Relaxed point defects in Ta3Si (P42/n)

Each is one defect in a periodic cell, named by the atoms that it adds and removes. Nearby atoms may have rearranged, and its site needn't be the most stable one. Unless it was free, the lattice is the bulk crystal's, which may come from another functional.

One interstitial P atom (PSi16Ta48), relaxed in r2SCAN with the lattice free:
65
Lattice="-0.0126 -0.0906 10.4606 10.1393 -0.0342 5.2173 0.0046 10.219 5.1397" pbc="T T T"
Ta 2.718 1.028 2.528
Si 0.435 2.221 2.776
Ta 5.363 0.54 4.103
Si 2.224 4.638 5.014
Si 2.778 0.415 5.113
Ta 0.999 2.369 5.343
Ta 3.957 2.688 5.334
Ta 3.368 6.661 6.295
Ta 1.659 8.706 6.323
Ta 5.598 4.768 6.441
Ta 0.362 5.753 6.392
Ta 9.468 0.324 6.647
Ta 8.648 3.403 6.629
Ta 6.553 1.643 6.67
Ta 2.266 3.992 7.639
Si 5.507 7.314 7.612
Ta 2.723 1.009 7.749
Ta 7.906 6.258 7.839
Si 4.578 2.874 7.937
Si 0.418 2.162 8.004
Ta 6.788 4.038 8.856
Ta 1.485 6.732 8.924
Ta 3.511 8.503 8.932
Ta 4.291 5.488 8.982
Ta 0.601 9.815 9.022
Ta 9.808 4.452 9.156
Ta 5.425 0.601 9.28
Ta 8.413 1.531 9.282
Si 2.165 4.576 10.234
Ta 9.104 7.849 10.242
Si 2.843 0.391 10.334
Ta 6.107 7.37 10.26
P 6.465 2.558 10.5
Ta 1.028 2.281 10.59
Ta 3.975 2.721 10.553
Si 7.983 5.577 10.569
Si 7.268 9.682 10.572
Ta 1.683 8.607 11.526
Ta 0.357 5.692 11.627
Ta 3.388 6.533 11.553
Ta 4.666 9.492 11.641
Ta 9.523 0.25 11.834
Ta 5.72 4.659 11.776
Ta 8.586 3.335 11.897
Ta 6.633 1.291 12.343
Si 9.66 7.926 12.837
Ta 2.302 3.942 12.904
Si 5.515 7.266 12.85
Ta 7.795 6.088 13.149
Ta 7.38 9.104 13.147
Si 4.583 2.76 13.247
Ta 4.416 5.39 14.239
Ta 1.508 6.695 14.163
Ta 3.543 8.472 14.155
Ta 0.654 9.788 14.24
Ta 9.741 4.348 14.389
Ta 6.72 3.436 14.541
Ta 8.478 1.374 14.613
Ta 6.117 7.376 15.504
Ta 9.096 7.724 15.486
Si 7.886 5.452 15.779
Si 7.322 9.64 15.776
Ta 4.672 9.429 16.86
Si 9.739 7.914 18.049
Ta 7.424 8.982 18.386
